Relaxed surfaces of Ba3Ga2O6 (P21/c)

Miller indices refer to the conventional cell with roughly a = 7.0 Å, b = 5.1 Å, c = 11.4 Å, beta = 93.3°. A slab's termination, or an adsorbate's site, needn't be the most stable one. Unless it was free, the lattice is the bulk crystal's, which may come from another functional.

A (100) slab (12 Ba, 8 Ga and 24 O atoms), relaxed in r2SCAN:
44
Lattice="5.0517 0 0 0 11.5825 0 0 0 28.2799" pbc="T T F"
Ba 2.519 1.307 8.046
Ba 0.007 7.099 8.046
O 0.078 1.873 8.422
O 2.448 7.665 8.422
O 0.045 5.03 9.379
O 2.481 10.821 9.379
Ga 4.855 3.238 9.639
Ga 2.722 9.03 9.639
O 2.984 2.996 9.931
O 4.593 8.787 9.931
Ba 2.653 5.774 10.745
Ba 4.925 11.565 10.745
O 0.462 2.589 11.276
O 2.064 8.381 11.276
Ga 2.312 2.488 11.589
Ga 0.214 8.279 11.589
O 2.695 0.855 12.304
O 4.882 6.646 12.304
O 2.611 3.872 12.786
O 4.967 9.663 12.786
Ba 0.062 4.339 13.371
Ba 2.464 10.131 13.371
Ba 2.587 1.944 14.909
Ba 4.99 7.735 14.909
O 0.085 2.412 15.494
O 2.441 8.203 15.494
O 0.17 5.428 15.975
O 2.356 11.22 15.975
Ga 4.837 3.796 16.691
Ga 2.74 9.587 16.691
O 2.988 3.694 17.004
O 4.59 9.485 17.004
Ba 0.127 0.51 17.535
Ba 2.399 6.301 17.535
O 0.458 3.288 18.349
O 2.067 9.079 18.349
Ga 2.329 3.045 18.641
Ga 0.196 8.836 18.641
O 2.571 1.254 18.901
O 5.007 7.045 18.901
O 2.604 4.41 19.858
O 4.974 10.201 19.858
Ba 5.045 4.976 20.234
Ba 2.533 10.767 20.234

A (010) slab (18 Ba, 12 Ga and 36 O atoms), relaxed in r2SCAN with the first 22 atoms held:
66
Lattice="7.0085 0 0 -0.8135 11.5539 0 0 0 29.3314" pbc="T T F"
O 6.148 2.606 12.952
Ga 5.484 8.221 13.192
O 2.057 2.093 13.326
O 1.171 5.068 13.292
Ba 0 0 13.403
Ba 3.964 4.16 13.365
Ba 2.231 7.394 13.44
O 5.024 6.486 13.514
O 4.138 9.461 13.48
Ga 0.711 3.333 13.614
O 0.047 8.948 13.854
O 0.454 3.171 15.478
Ga 0.305 9.11 15.718
O 5.431 0.709 15.818
Ba 2.637 1.617 15.891
O 4.545 3.684 15.852
Ba -0.407 5.777 15.929
O 1.65 7.87 16.006
Ba 3.558 9.937 15.966
O 0.764 10.845 16.04
Ga 5.89 2.444 16.14
O 5.741 8.383 16.38
O 6.237 2.607 7.982
Ba 4.167 4.017 8.201
O 2.228 2.272 8.381
Ba 2.149 7.433 8.398
Ba 6.766 0.184 8.635
Ga 0.778 3.378 8.588
O 1.217 5.163 8.59
O -0.063 8.93 8.829
O 4.044 9.523 8.773
O 4.733 6.537 8.868
Ga 5.256 8.226 9.071
O 0.493 3.125 10.509
Ga 0.308 9.163 10.686
O 5.443 0.72 10.809
Ba 2.651 1.711 10.798
O 4.554 3.68 10.787
Ba -0.301 5.657 10.868
O 1.639 7.932 10.961
O 0.667 10.899 11.045
Ga 5.899 2.465 11.096
Ba 3.351 10.107 11.118
O 5.679 8.417 11.239
O 6.086 2.64 18.093
Ba 3.758 4.33 18.214
Ga 5.493 8.242 18.235
O 1.073 5.122 18.286
O 2.046 2.155 18.37
O 5.036 6.497 18.522
Ba 2.244 7.488 18.534
O 4.147 9.457 18.545
Ba -0.707 11.434 18.463
Ga 0.715 3.386 18.646
O 0.087 8.902 18.822
Ga 5.663 2.449 20.26
O 5.14 0.76 20.464
O 0.344 3.153 20.502
O 4.451 3.746 20.559
Ba 6.359 5.961 20.697
Ga 0.371 9.155 20.743
O 0.81 10.94 20.742
Ba 2.556 1.656 20.934
O 1.821 8.049 20.951
Ba 3.761 9.794 21.131
O 5.831 8.384 21.349
